Relaxed structures from a DFT study of Cu on Zr's site in HfZrO4 (P-1)

They can include metastable forms and reference structures, such as a clean host or a free molecule. Learned potentials proposed many of the starting structures, and made any amorphous part.

A periodic cell (CuHf12O48Zr11, charge -3), relaxed in r2SCAN:
72
Lattice="-6.0065 5.1987 -5.2178 -6.0416 -5.2094 -5.2139 -3.3502 0.0228 10.493" pbc="T T T"
O -8.406 -0.937 -7.05
Hf -7.334 -2.404 -6.317
Hf -7.395 2.812 -6.278
Cu -9.75 -0.003 -5.962
O -9.082 1.804 -5.997
O -6.258 -3.967 -5.164
O -10.966 -1.329 -5.236
O -6.266 1.261 -5.091
O -11.571 1.441 -4.937
O -8.1 -1.764 -4.386
O -8.103 3.499 -4.397
Hf -9.812 2.357 -4.163
Hf -9.844 -2.813 -4.112
Zr -6.902 -0.25 -3.665
Zr -12.022 -0.191 -3.71
O -8.606 0.888 -3.37
O -5.45 3.718 -2.779
O -10.439 -1.35 -2.674
O -5.272 -1.342 -2.707
O -6.031 -3.739 -2.628
O -5.822 1.294 -2.453
O -10.924 1.326 -2.428
O -12.768 -0.857 -1.77
O -7.622 -0.893 -1.768
O -2.493 -0.85 -1.807
O -7.649 4.349 -1.75
Zr -14.51 0.229 -1.495
Zr -9.343 0.222 -1.458
Zr -4.239 0.225 -1.494
Hf -6.417 -2.462 -1.094
Hf -6.424 2.867 -1.08
O -8.229 -3.432 -0.803
O -8.145 1.746 -0.771
O -3.044 1.751 -0.801
O -10.066 -1.262 -0.065
O -4.895 -1.248 -0.1
O -5.37 1.279 0.137
O -10.471 1.309 0.153
O -12.381 -1.758 0.835
O -7.27 -1.67 0.815
O -7.237 3.505 0.824
Hf -8.944 -2.786 1.107
Hf -8.923 2.402 1.116
Zr -6.036 -0.228 1.526
Zr -11.271 -0.192 1.615
Zr -0.83 -0.199 1.564
O -12.883 0.907 1.652
O -7.806 -4.327 1.803
O -2.674 0.843 1.788
O -7.751 0.908 1.831
O -9.47 -1.359 2.54
O -4.47 -1.37 2.509
O -9.567 3.874 2.508
O -10.102 -3.832 2.743
O -4.955 1.382 2.748
O -10.059 1.382 2.784
O -6.733 -0.836 3.466
Zr -8.5 0.225 3.739
Zr -3.353 0.243 3.708
Hf -5.585 -2.384 4.165
Hf -5.576 2.84 4.167
O -7.335 -3.4 4.373
O -7.299 1.754 4.43
O -4.012 -1.253 5.119
O -9.112 3.935 5.126
O -9.141 -1.26 5.173
O -4.495 1.296 5.353
O -6.336 -1.711 6.051
Hf -8.072 -2.845 6.382
Hf -8.063 2.401 6.355
Zr -5.15 -0.208 6.758
O -6.87 0.9 7.058

A periodic cell (CuHf12O48Zr11, charge -1), relaxed in r2SCAN:
72
Lattice="-6.0065 5.1987 -5.2178 -6.0416 -5.2094 -5.2139 -3.3502 0.0228 10.493" pbc="T T T"
O -8.517 -0.744 -6.846
Hf -7.368 -2.389 -6.277
Hf -7.311 2.825 -6.301
Cu -9.924 0.156 -6.014
O -9.047 1.77 -6.008
O -10.894 -1.306 -5.316
O -6.283 -3.931 -5.162
O -11.272 1.203 -5.101
O -6.254 1.275 -5.092
O -8.103 -1.775 -4.363
O -8.086 3.469 -4.417
Hf -9.821 -2.851 -4.092
Hf -9.77 2.414 -4.085
Zr -12.048 -0.242 -3.65
Zr -6.897 -0.242 -3.672
O -8.631 0.862 -3.399
O -5.437 3.718 -2.775
O -10.458 -1.368 -2.687
O -5.284 -1.345 -2.695
O -6.032 -3.747 -2.612
O -5.821 1.286 -2.457
O -10.945 1.355 -2.456
O -7.625 -0.902 -1.756
O -2.482 -0.877 -1.791
O -7.646 4.322 -1.756
O -12.76 -0.862 -1.736
Zr -9.359 0.214 -1.47
Zr -4.228 0.202 -1.494
Zr -14.506 0.25 -1.481
Hf -6.439 -2.439 -1.113
Hf -6.429 2.832 -1.113
O -8.196 -3.462 -0.766
O -8.165 1.743 -0.789
O -3.044 1.751 -0.802
O -10.031 -1.273 -0.066
O -4.898 -1.302 -0.085
O -5.353 1.275 0.14
O -10.49 1.289 0.157
O -7.166 3.45 0.83
O -12.344 -1.76 0.892
O -7.201 -1.781 0.855
Hf -8.962 -2.791 1.127
Hf -8.918 2.391 1.109
Zr -6.035 -0.233 1.541
Zr -0.82 -0.191 1.572
Zr -11.276 -0.143 1.617
O -12.906 0.913 1.715
O -7.764 -4.327 1.804
O -2.662 0.829 1.799
O -7.771 0.86 1.809
O -4.454 -1.353 2.532
O -9.537 3.868 2.522
O -9.645 -1.338 2.579
O -10.078 -3.822 2.755
O -10.049 1.398 2.771
O -4.948 1.365 2.764
O -6.757 -0.856 3.464
Zr -8.494 0.233 3.75
Zr -3.346 0.231 3.73
Hf -5.593 -2.378 4.178
Hf -5.56 2.825 4.19
O -7.329 -3.408 4.409
O -7.289 1.756 4.444
O -4.001 -1.269 5.139
O -9.1 3.954 5.135
O -9.148 -1.248 5.177
O -4.478 1.291 5.37
O -6.334 -1.71 6.06
Hf -8.075 -2.826 6.385
Hf -8.04 2.395 6.372
Zr -5.14 -0.214 6.775
O -6.862 0.888 7.077

A periodic cell (CuHf12O48Zr11, charge -1, atomic moments summing to 1.9 μB), relaxed in r2SCAN:
72
Lattice="-6.0065 5.1987 -5.2178 -6.0416 -5.2094 -5.2139 -3.3502 0.0228 10.493" pbc="T T T"
O -8.488 -0.871 -7.026
Cu -10.157 0.14 -6.957
Hf -7.377 -2.384 -6.294
Hf -7.417 2.767 -6.304
O -9.142 1.693 -6.032
O -10.928 -1.231 -5.296
O -6.276 -3.931 -5.087
O -6.257 1.267 -5.097
O -11.528 1.414 -4.914
O -8.105 -1.749 -4.396
O -8.118 3.439 -4.428
Hf -9.849 -2.779 -4.118
Hf -9.845 2.338 -4.132
Zr -12.027 -0.183 -3.682
Zr -6.922 -0.23 -3.679
O -8.639 0.871 -3.386
O -10.461 -1.351 -2.681
O -5.329 -1.365 -2.71
O -5.287 3.847 -2.719
O -5.802 -3.887 -2.468
O -5.819 1.378 -2.48
O -10.926 1.339 -2.404
O -12.788 -0.88 -1.753
O -7.622 -0.895 -1.768
O -2.522 -0.876 -1.794
O -7.645 4.309 -1.804
Zr -14.515 0.219 -1.459
Zr -9.325 0.232 -1.46
Zr -4.246 0.236 -1.502
Hf -6.409 2.88 -1.055
Hf -6.423 -2.44 -1.049
O -8.191 -3.471 -0.773
O -8.142 1.749 -0.753
O -3.053 1.754 -0.8
O -10.033 -1.272 -0.073
O -4.905 -1.246 -0.099
O -5.367 1.305 0.14
O -10.475 1.296 0.18
O -12.354 -1.727 0.845
O -7.264 -1.688 0.824
O -7.213 3.515 0.822
Hf -8.938 -2.814 1.123
Hf -8.907 2.408 1.128
Zr -6.029 -0.22 1.539
Zr -0.886 -0.226 1.532
Zr -11.136 -0.222 1.57
O -12.861 0.897 1.816
O -2.624 0.89 1.799
O -7.796 -4.313 1.856
O -7.742 0.91 1.852
O -9.561 -1.351 2.545
O -4.462 -1.363 2.512
O -9.576 3.855 2.538
O -10.1 -3.834 2.79
O -10.053 1.361 2.782
O -4.932 1.37 2.753
O -6.756 -0.879 3.467
Zr -3.35 0.236 3.713
Zr -8.479 0.238 3.761
Hf -5.577 -2.383 4.18
Hf -5.562 2.841 4.164
O -7.294 -3.471 4.489
O -7.276 1.746 4.466
O -4.011 -1.262 5.132
O -9.137 -1.268 5.168
O -9.146 3.927 5.158
O -4.475 1.293 5.371
O -6.332 -1.726 6.078
Hf -8.065 -2.804 6.388
Hf -8.035 2.412 6.356
Zr -5.139 -0.207 6.783
O -6.869 0.896 7.063

A periodic cell (CuHf12O48Zr11, charge +1), relaxed in r2SCAN:
72
Lattice="-6.0065 5.1987 -5.2178 -6.0416 -5.2094 -5.2139 -3.3502 0.0228 10.493" pbc="T T T"
O -9.307 -0.265 -7.528
Hf -7.33 2.821 -6.313
Hf -7.244 -2.571 -6.226
Cu -10.193 0.389 -6.09
O -9.176 1.888 -6.042
O -10.958 -1.204 -5.358
O -6.272 -3.947 -5.128
O -6.256 1.257 -5.115
O -11.357 1.312 -4.983
O -8.163 -1.595 -4.611
O -8.095 3.497 -4.435
Hf -9.812 -2.787 -4.152
Hf -9.78 2.467 -4.056
Hf -4.729 -2.81 -4.049
Zr -6.888 -0.215 -3.686
Zr -12.033 -0.253 -3.649
Zr -6.846 4.974 -3.63
O -8.614 0.911 -3.414
O -5.488 3.681 -2.804
O -10.432 -1.367 -2.714
O -5.281 -1.331 -2.68
O -5.916 -3.773 -2.563
O -5.811 1.271 -2.462
O -10.923 1.365 -2.422
O -7.659 -0.963 -1.852
O -2.451 -0.825 -1.768
O -7.68 4.312 -1.783
O -12.728 -0.905 -1.741
Zr -14.448 0.169 -1.454
Zr -9.326 0.226 -1.514
Zr -4.222 0.215 -1.501
Hf -6.445 -2.407 -1.092
Hf -6.43 2.836 -1.119
O -3.041 1.847 -0.905
O -8.134 1.716 -0.78
O -8.157 -3.508 -0.728
O -9.969 -1.291 -0.073
O -4.929 -1.244 -0.072
O -10.453 1.262 0.138
O -5.317 1.327 0.134
O -7.24 -1.728 0.837
O -7.183 3.459 0.833
O -12.291 -1.78 0.877
Hf -8.904 -2.86 1.115
Hf -8.893 2.4 1.106
Zr -11.036 -0.224 1.454
Zr -6.034 -0.203 1.54
O -12.881 0.677 1.824
O -7.805 0.838 1.84
O -2.62 0.944 1.793
O -7.707 -4.308 1.878
O -4.467 -1.319 2.534
O -9.527 3.819 2.537
O -9.786 -1.372 2.669
O -10.014 -3.9 2.763
O -10.11 1.326 2.776
O -4.955 1.355 2.753
O -6.796 -0.929 3.474
Zr -3.355 0.235 3.715
Zr -8.475 0.234 3.773
Hf -5.594 -2.402 4.205
Hf -5.538 2.784 4.178
O -7.278 1.74 4.435
O -7.256 -3.55 4.6
O -4.023 -1.287 5.137
O -9.1 3.926 5.132
O -9.071 -1.321 5.228
O -4.45 1.275 5.371
O -6.287 -1.829 6.169
Hf -8.016 2.39 6.362
Zr -5.129 -0.23 6.785
O -6.863 0.846 7.037

A periodic cell (CuHf12O48Zr11, charge +1, atomic moments summing to 1.9 μB), relaxed in r2SCAN:
72
Lattice="-6.0065 5.1987 -5.2178 -6.0416 -5.2094 -5.2139 -3.3502 0.0228 10.493" pbc="T T T"
O -9.278 -0.172 -7.604
Hf -7.337 2.811 -6.295
Hf -7.25 -2.578 -6.226
Cu -10.33 0.378 -6.178
O -9.138 1.833 -6.019
O -10.955 -1.234 -5.309
O -6.281 -3.946 -5.118
O -6.25 1.263 -5.107
O -11.438 1.353 -4.962
O -8.166 -1.593 -4.621
O -8.092 3.494 -4.414
Hf -9.819 -2.773 -4.149
Hf -4.744 -2.782 -4.065
Hf -9.799 2.444 -4.069
Zr -6.899 -0.214 -3.69
Zr -12.023 -0.239 -3.648
Zr -6.855 4.964 -3.627
O -8.616 0.91 -3.412
O -5.449 3.702 -2.777
O -10.431 -1.368 -2.702
O -5.292 -1.331 -2.685
O -5.855 -3.798 -2.548
O -5.813 1.278 -2.463
O -10.918 1.359 -2.418
O -7.661 -0.97 -1.86
O -2.469 -0.848 -1.763
O -7.669 4.312 -1.777
O -12.728 -0.9 -1.733
Zr -14.452 0.167 -1.453
Zr -9.316 0.227 -1.52
Zr -4.23 0.217 -1.504
Hf -6.444 -2.42 -1.08
Hf -6.422 2.837 -1.098
O -3.053 1.855 -0.919
O -8.121 1.71 -0.77
O -8.16 -3.515 -0.728
O -9.957 -1.303 -0.082
O -4.92 -1.254 -0.083
O -10.442 1.261 0.13
O -5.316 1.311 0.139
O -7.262 -1.703 0.828
O -7.195 3.47 0.84
O -12.29 -1.766 0.876
Hf -8.898 -2.873 1.117
Hf -8.891 2.403 1.112
Zr -10.985 -0.244 1.427
Zr -6.034 -0.211 1.541
O -12.811 0.734 1.799
O -7.797 0.844 1.846
O -2.608 0.952 1.797
O -7.715 -4.311 1.888
O -4.468 -1.326 2.527
O -9.53 3.817 2.547
O -9.779 -1.386 2.668
O -10.029 -3.911 2.77
O -10.102 1.318 2.781
O -4.954 1.354 2.753
O -6.796 -0.928 3.477
Zr -3.358 0.231 3.707
Zr -8.474 0.242 3.772
Hf -5.595 -2.408 4.197
Hf -5.537 2.784 4.17
O -7.278 1.744 4.442
O -7.265 -3.544 4.591
O -4.027 -1.29 5.136
O -9.075 -1.313 5.225
O -9.096 3.929 5.153
O -4.452 1.27 5.371
O -6.289 -1.836 6.168
Hf -8.015 2.392 6.372
Zr -5.125 -0.235 6.792
O -6.863 0.839 7.032

A periodic cell (CuHf12O48Zr11, charge +3), relaxed in r2SCAN:
72
Lattice="-6.0065 5.1987 -5.2178 -6.0416 -5.2094 -5.2139 -3.3502 0.0228 10.493" pbc="T T T"
Cu -10.319 1.095 -6.79
O -8.884 1.667 -5.892
O -9.536 -0.877 -5.835
O -10.813 -1.385 -5.307
O -11.289 1.309 -5.18
O -6.251 -3.934 -5.125
O -6.189 1.287 -5.119
O -8.479 -1.343 -4.888
O -8.113 3.551 -4.487
Hf -9.753 2.419 -4.111
Zr -12.02 -0.176 -3.682
Zr -6.855 -0.119 -3.683
Zr -6.832 4.91 -3.669
O -8.54 0.988 -3.328
O -5.412 3.692 -2.767
O -10.459 -1.393 -2.731
O -5.311 -1.359 -2.711
O -5.876 -3.856 -2.532
O -5.798 1.228 -2.473
O -10.915 1.333 -2.494
O -7.764 -1.077 -2.037
O -2.493 -0.954 -1.874
O -12.751 -0.935 -1.832
O -7.691 4.219 -1.843
Zr -14.414 0.177 -1.481
Zr -9.348 0.203 -1.529
Zr -4.187 0.159 -1.502
Hf -6.459 2.773 -1.169
Hf -6.53 -2.363 -1.088
O -8.151 -3.55 -0.687
O -8.091 1.632 -0.747
O -2.97 1.662 -0.714
O -10.029 -1.262 -0.085
O -4.933 -1.305 -0.109
O -5.333 1.247 0.146
O -10.445 1.308 0.123
O -7.34 -1.616 0.704
O -7.075 3.495 0.728
O -12.373 -1.62 0.859
Hf -8.957 -2.813 1.099
Hf -8.839 2.409 1.091
Hf -3.866 2.241 1.187
Zr -6.059 -0.258 1.527
Zr -11.161 -0.081 1.455
O -7.657 -4.215 1.877
O -7.727 0.921 1.892
O -2.5 1.001 1.889
O -12.823 1.032 2.086
O -4.477 -1.342 2.51
O -9.489 3.863 2.493
O -9.954 -1.309 2.636
O -10.046 1.368 2.747
O -9.984 -3.885 2.752
O -4.924 1.309 2.769
O -6.9 -1.037 3.362
Zr -8.478 0.246 3.748
Zr -3.317 0.202 3.74
Hf -5.575 -2.378 4.145
Hf -10.622 -2.614 4.193
Hf -5.538 2.812 4.17
Hf -10.608 2.859 4.152
O -7.213 1.686 4.481
O -7.187 -3.601 4.599
O -3.999 -1.294 5.116
O -9.075 3.941 5.128
O -9.266 -1.331 5.217
O -4.455 1.299 5.377
O -6.378 -1.642 5.975
Hf -8.038 -2.757 6.339
Hf -7.97 2.401 6.359
Zr -5.117 -0.228 6.75
O -6.779 0.956 7.135

A periodic cell (CuHf12O48Zr11, charge +3, atomic moments summing to 1.6 μB), relaxed in r2SCAN:
72
Lattice="-6.0065 5.1987 -5.2178 -6.0416 -5.2094 -5.2139 -3.3502 0.0228 10.493" pbc="T T T"
O -8.517 -0.719 -7.037
Cu -11.05 0.078 -6.537
Hf -7.37 -2.437 -6.299
Hf -7.286 2.796 -6.302
O -9.18 1.921 -6.199
O -10.971 -1.256 -5.277
O -6.265 -3.894 -5.125
O -11.416 1.244 -5.099
O -6.277 1.265 -5.126
O -8.1 -1.733 -4.432
O -8.094 3.442 -4.406
Hf -9.817 -2.79 -4.103
Hf -4.782 -2.664 -4.08
Hf -9.826 2.416 -4.116
Zr -6.967 -0.188 -3.705
Zr -12.074 -0.231 -3.593
O -8.68 0.889 -3.464
O -10.485 -1.357 -2.678
O -5.387 -1.311 -2.678
O -5.26 3.923 -2.63
O -5.72 -3.85 -2.495
O -10.96 1.388 -2.464
O -5.831 1.402 -2.49
O -7.682 -0.883 -1.8
O -7.617 4.328 -1.802
O -12.806 -0.94 -1.714
O -2.52 -0.911 -1.734
Zr -9.377 0.224 -1.508
Zr -4.25 0.237 -1.485
Zr -14.548 0.141 -1.433
Hf -6.495 -2.344 -1.038
Hf -6.486 2.802 -1.042
O -8.172 1.726 -0.759
O -3.075 1.81 -0.84
O -8.149 -3.497 -0.707
O -10.032 -1.266 -0.064
O -4.915 -1.278 -0.073
O -10.46 1.289 0.139
O -5.356 1.298 0.151
O -7.243 -1.695 0.819
O -13.045 0.802 0.791
O -7.246 3.514 0.839
O -12.309 -1.794 0.94
Hf -8.908 2.382 1.139
Hf -8.928 -2.824 1.164
Zr -11.121 -0.227 1.459
Zr -0.906 -0.221 1.517
Zr -6.019 -0.214 1.571
O -2.591 0.926 1.816
O -7.737 0.904 1.89
O -7.71 -4.21 2.019
O -4.418 -1.336 2.539
O -9.634 -1.346 2.564
O -9.542 3.849 2.587
O -10.095 -3.878 2.802
O -10.119 1.332 2.76
O -4.914 1.348 2.778
O -6.799 -0.991 3.466
Zr -3.317 0.249 3.743
Zr -8.48 0.222 3.756
Hf -5.463 -2.33 4.187
Hf -5.557 2.777 4.194
O -7.271 1.702 4.523
O -7.097 -3.69 4.695
O -9.115 -1.288 5.176
O -3.999 -1.259 5.164
O -9.116 3.911 5.22
O -4.449 1.284 5.404
O -6.326 -1.765 6.113
Hf -8.009 2.391 6.392
Zr -5.151 -0.203 6.81
O -6.886 0.847 7.091

A periodic cell (CuHf12O48Zr11, charge -2, atomic moments summing to 1 μB), relaxed in r2SCAN:
72
Lattice="-6.0065 5.1987 -5.2178 -6.0416 -5.2094 -5.2139 -3.3502 0.0228 10.493" pbc="T T T"
O -8.474 -0.818 -6.925
Hf -7.361 -2.382 -6.299
Hf -7.348 2.82 -6.282
Cu -9.942 0.131 -6.09
O -9.045 1.808 -6.003
O -10.931 -1.34 -5.268
O -6.273 -3.945 -5.158
O -11.368 1.264 -5.058
O -6.255 1.267 -5.085
O -8.101 -1.772 -4.372
O -8.079 3.478 -4.387
Hf -9.834 -2.831 -4.1
Hf -9.778 2.39 -4.118
Zr -12.038 -0.227 -3.672
Zr -6.899 -0.249 -3.663
O -8.628 0.858 -3.393
O -5.432 3.719 -2.765
O -10.452 -1.36 -2.675
O -5.277 -1.349 -2.694
O -6.023 -3.747 -2.614
O -5.823 1.291 -2.453
O -10.935 1.348 -2.443
O -2.475 -0.846 -1.785
O -12.758 -0.853 -1.734
O -7.619 -0.903 -1.75
O -7.637 4.339 -1.737
Zr -14.508 0.242 -1.481
Zr -9.353 0.215 -1.462
Zr -4.233 0.209 -1.491
Hf -6.419 -2.458 -1.093
Hf -6.424 2.841 -1.088
O -8.203 -3.45 -0.777
O -8.16 1.743 -0.778
O -3.05 1.756 -0.803
O -10.036 -1.272 -0.063
O -4.889 -1.288 -0.086
O -5.361 1.259 0.144
O -10.485 1.292 0.159
O -7.202 3.465 0.843
O -12.346 -1.774 0.881
O -7.209 -1.76 0.855
Hf -8.952 -2.792 1.126
Hf -8.923 2.393 1.119
Zr -6.03 -0.235 1.542
Zr -11.268 -0.173 1.629
Zr -0.82 -0.196 1.572
O -12.902 0.897 1.68
O -7.777 -4.331 1.806
O -2.663 0.834 1.797
O -7.763 0.869 1.817
O -4.452 -1.36 2.526
O -9.547 3.871 2.522
O -9.559 -1.349 2.563
O -10.089 -3.822 2.751
O -10.048 1.393 2.781
O -4.949 1.375 2.759
O -6.739 -0.843 3.478
Zr -8.493 0.23 3.749
Zr -3.343 0.234 3.722
Hf -5.585 -2.383 4.176
Hf -5.564 2.83 4.184
O -7.333 -3.397 4.393
O -7.293 1.761 4.438
O -4.003 -1.266 5.136
O -9.095 3.948 5.143
O -9.144 -1.253 5.179
O -4.48 1.289 5.364
O -6.328 -1.72 6.069
Hf -8.074 -2.833 6.382
Hf -8.049 2.396 6.371
Zr -5.14 -0.21 6.773
O -6.869 0.884 7.067

A periodic cell (CuHf12O48Zr11, atomic moments summing to 1 μB), relaxed in r2SCAN:
72
Lattice="-6.0065 5.1987 -5.2178 -6.0416 -5.2094 -5.2139 -3.3502 0.0228 10.493" pbc="T T T"
O -8.529 -0.831 -7.022
Cu -10.158 0.119 -6.993
Hf -7.383 -2.395 -6.278
Hf -7.398 2.77 -6.318
O -9.145 1.713 -6.036
O -10.919 -1.175 -5.364
O -6.289 -3.91 -5.061
O -6.255 1.266 -5.105
O -11.527 1.435 -4.893
O -8.115 -1.737 -4.41
O -8.121 3.443 -4.438
Hf -9.841 -2.781 -4.115
Hf -9.847 2.345 -4.12
Zr -12.029 -0.163 -3.683
Zr -6.926 -0.226 -3.674
O -8.637 0.876 -3.387
O -5.351 -1.398 -2.698
O -10.47 -1.347 -2.706
O -5.311 3.81 -2.742
O -5.821 1.353 -2.482
O -5.713 -3.958 -2.399
O -10.924 1.345 -2.397
O -12.787 -0.876 -1.756
O -7.633 -0.903 -1.772
O -2.516 -0.872 -1.795
O -7.654 4.3 -1.818
Zr -14.512 0.214 -1.455
Zr -9.324 0.231 -1.465
Zr -4.242 0.231 -1.501
Hf -6.416 2.87 -1.074
Hf -6.429 -2.431 -1.018
O -8.178 -3.484 -0.757
O -8.143 1.752 -0.755
O -3.054 1.758 -0.804
O -10.032 -1.275 -0.083
O -4.913 -1.23 -0.089
O -5.36 1.327 0.14
O -10.471 1.294 0.183
O -12.351 -1.727 0.845
O -7.277 -1.677 0.823
O -7.182 3.515 0.815
Hf -8.946 -2.816 1.124
Hf -8.897 2.412 1.126
Zr -11.124 -0.218 1.544
Zr -6.029 -0.21 1.544
Zr -0.903 -0.247 1.521
O -12.89 0.864 1.83
O -2.607 0.914 1.808
O -7.791 -4.298 1.872
O -7.746 0.907 1.853
O -4.46 -1.354 2.517
O -9.564 3.857 2.537
O -9.618 -1.343 2.556
O -10.095 -3.833 2.801
O -10.058 1.365 2.773
O -4.927 1.368 2.753
O -6.77 -0.897 3.464
Zr -3.35 0.234 3.718
Zr -8.48 0.241 3.76
Hf -5.568 -2.38 4.181
Hf -5.565 2.842 4.155
O -7.276 -3.496 4.527
O -7.272 1.745 4.456
O -4.01 -1.264 5.136
O -9.15 3.933 5.149
O -9.131 -1.273 5.173
O -4.47 1.293 5.372
O -6.328 -1.736 6.087
Hf -8.026 2.394 6.344
Hf -8.059 -2.786 6.389
Zr -5.134 -0.205 6.785
O -6.872 0.884 7.059

A periodic cell (CuHf12O48Zr11, charge +2, atomic moments summing to 0.9 μB), relaxed in r2SCAN:
72
Lattice="-6.0065 5.1987 -5.2178 -6.0416 -5.2094 -5.2139 -3.3502 0.0228 10.493" pbc="T T T"
O -9.317 -0.207 -7.51
Hf -7.325 2.817 -6.314
Hf -7.251 -2.579 -6.235
Cu -10.27 0.412 -6.081
O -9.205 1.868 -6.043
O -10.972 -1.167 -5.364
O -6.285 -3.945 -5.118
O -6.257 1.264 -5.117
O -11.363 1.317 -4.971
O -8.186 -1.558 -4.658
O -8.091 3.492 -4.436
Hf -9.8 -2.778 -4.153
Hf -4.758 -2.769 -4.055
Hf -9.782 2.48 -4.04
Zr -6.908 -0.203 -3.7
Zr -12.039 -0.259 -3.625
Zr -6.854 4.971 -3.628
O -8.621 0.923 -3.414
O -5.425 3.715 -2.777
O -10.437 -1.37 -2.72
O -5.306 -1.318 -2.682
O -5.864 -3.794 -2.552
O -5.817 1.288 -2.472
O -10.929 1.369 -2.414
O -7.682 -0.982 -1.879
O -2.461 -0.837 -1.762
O -7.68 4.297 -1.801
O -12.734 -0.922 -1.736
Zr -9.327 0.23 -1.528
Zr -4.226 0.221 -1.506
Zr -14.45 0.163 -1.441
Hf -6.456 -2.395 -1.096
Hf -6.435 2.834 -1.116
O -3.052 1.857 -0.92
O -8.123 1.702 -0.772
O -8.133 -3.539 -0.714
O -9.955 -1.306 -0.082
O -4.93 -1.241 -0.075
O -10.441 1.248 0.141
O -5.31 1.34 0.139
O -7.242 -1.719 0.822
O -7.185 3.463 0.83
O -12.309 -1.732 0.885
Hf -8.886 -2.88 1.118
Hf -8.889 2.396 1.111
Zr -10.97 -0.259 1.43
Zr -6.034 -0.202 1.547
O -2.601 0.966 1.8
O -7.687 -4.293 1.914
O -12.79 0.737 1.945
O -7.804 0.835 1.851
O -4.467 -1.311 2.537
O -9.526 3.805 2.553
O -9.775 -1.389 2.662
O -10.014 -3.918 2.771
O -10.12 1.304 2.787
O -4.949 1.35 2.76
O -6.809 -0.953 3.477
Zr -3.358 0.228 3.72
Zr -8.473 0.235 3.778
Hf -5.601 -2.415 4.213
Hf -5.535 2.773 4.173
O -7.269 1.731 4.452
O -7.246 -3.59 4.655
O -4.033 -1.295 5.145
O -9.105 3.922 5.148
O -9.079 -1.32 5.229
O -4.444 1.276 5.378
O -6.291 -1.853 6.195
Hf -8.017 2.383 6.365
Zr -5.123 -0.233 6.796
O -6.859 0.842 7.032

A periodic cell (CuHf12O48Zr11, charge +2, atomic moments summing to 2.7 μB), relaxed in r2SCAN:
72
Lattice="-6.0065 5.1987 -5.2178 -6.0416 -5.2094 -5.2139 -3.3502 0.0228 10.493" pbc="T T T"
O -9.336 -0.117 -7.659
Cu -10.529 0.462 -6.313
Hf -7.341 2.797 -6.32
Hf -7.236 -2.586 -6.199
O -9.149 1.748 -6
O -10.952 -1.204 -5.318
O -6.252 1.268 -5.112
O -6.264 -3.928 -5.032
O -11.472 1.368 -4.958
O -8.154 -1.593 -4.611
O -8.114 3.477 -4.436
Hf -9.806 -2.764 -4.143
Hf -4.721 -2.732 -4.078
Hf -9.825 2.431 -4.062
Zr -6.913 -0.195 -3.694
Zr -12.027 -0.255 -3.643
Zr -6.886 4.912 -3.647
O -8.621 0.925 -3.401
O -5.42 3.715 -2.774
O -10.431 -1.368 -2.7
O -5.34 -1.354 -2.681
O -5.804 1.285 -2.463
O -5.706 -3.868 -2.416
O -10.932 1.367 -2.431
O -7.68 -0.949 -1.854
O -2.494 -0.882 -1.779
O -7.661 4.3 -1.787
O -12.72 -0.908 -1.725
Zr -9.327 0.24 -1.521
Zr -4.222 0.22 -1.501
Zr -14.433 0.155 -1.431
Hf -6.41 2.832 -1.082
Hf -6.487 -2.356 -1.031
O -3.035 1.837 -0.899
O -8.117 1.712 -0.765
O -8.149 -3.513 -0.709
O -9.942 -1.309 -0.08
O -4.927 -1.244 -0.075
O -10.445 1.256 0.122
O -5.304 1.319 0.148
O -7.262 -1.693 0.842
O -7.197 3.467 0.842
O -12.289 -1.751 0.886
Hf -8.892 -2.887 1.145
Hf -8.89 2.403 1.108
Zr -10.944 -0.267 1.412
Zr -6.024 -0.189 1.558
O -12.788 0.746 1.741
O -2.558 0.984 1.829
O -7.72 -4.327 1.901
O -7.798 0.847 1.853
O -4.455 -1.323 2.532
O -9.534 3.801 2.559
O -9.774 -1.405 2.674
O -10.023 -3.936 2.815
O -10.123 1.297 2.774
O -4.931 1.349 2.764
O -6.787 -0.919 3.483
Zr -3.341 0.234 3.727
Zr -8.467 0.245 3.775
Hf -5.586 -2.399 4.189
Hf -5.526 2.776 4.177
O -7.268 1.743 4.451
O -7.27 -3.528 4.585
O -4.027 -1.285 5.146
O -9.064 -1.3 5.224
O -9.121 3.921 5.15
O -4.441 1.277 5.396
O -6.283 -1.84 6.167
Hf -8.007 2.383 6.369
Zr -5.111 -0.232 6.805
O -6.858 0.835 7.039
